Relaxed crystal structures

Th2Zr3Ge4 (P21/c), relaxed in r2SCAN:
{"group": "P2_1/c", "cell": {"a": 7.548, "b": 7.517, "c": 7.404, "beta": 109.8}, "sites": [["Th", "4e", 0.3096, 0.1732, 0.4372], ["Zr", "2a", 0, 0, 0], ["Zr", "4e", 0.249, 0.6691, 0.2537], ["Ge", "4e", 0.0019, 0.1318, 0.6328], ["Ge", "4e", 0.4115, 0.5411, 0.6444]]}

Th2Zr3Ge4 (Pnma), relaxed in r2SCAN:
{"group": "Pnma", "cell": {"a": 7.418, "b": 14.19, "c": 7.523}, "sites": [["Th", "8d", -0.0031, 0.0963, 0.1746], ["Zr", "4c", 0.3277, 0.25, 0.0006], ["Zr", "8d", 0.158, 0.1245, 0.6676], ["Ge", "4c", 0.1913, 0.25, 0.3695], ["Ge", "4c", 0.9557, 0.25, 0.8666], ["Ge", "8d", 0.3208, 0.0445, 0.9583]]}

CeZrSb (I4/mmm), relaxed in r2SCAN:
{"group": "I4/mmm", "cell": {"a": 4.368, "c": 17.346}, "sites": [["Ce", "4e", 0, 0, 0.1777], ["Zr", "4c", 0, 0.5, 0], ["Sb", "4e", 0, 0, 0.3765]]}

LaZrSb (I4/mmm), relaxed in r2SCAN:
{"group": "I4/mmm", "cell": {"a": 4.384, "c": 17.676}, "sites": [["La", "4e", 0, 0, 0.1781], ["Zr", "4c", 0, 0.5, 0], ["Sb", "4e", 0, 0, 0.3789]]}
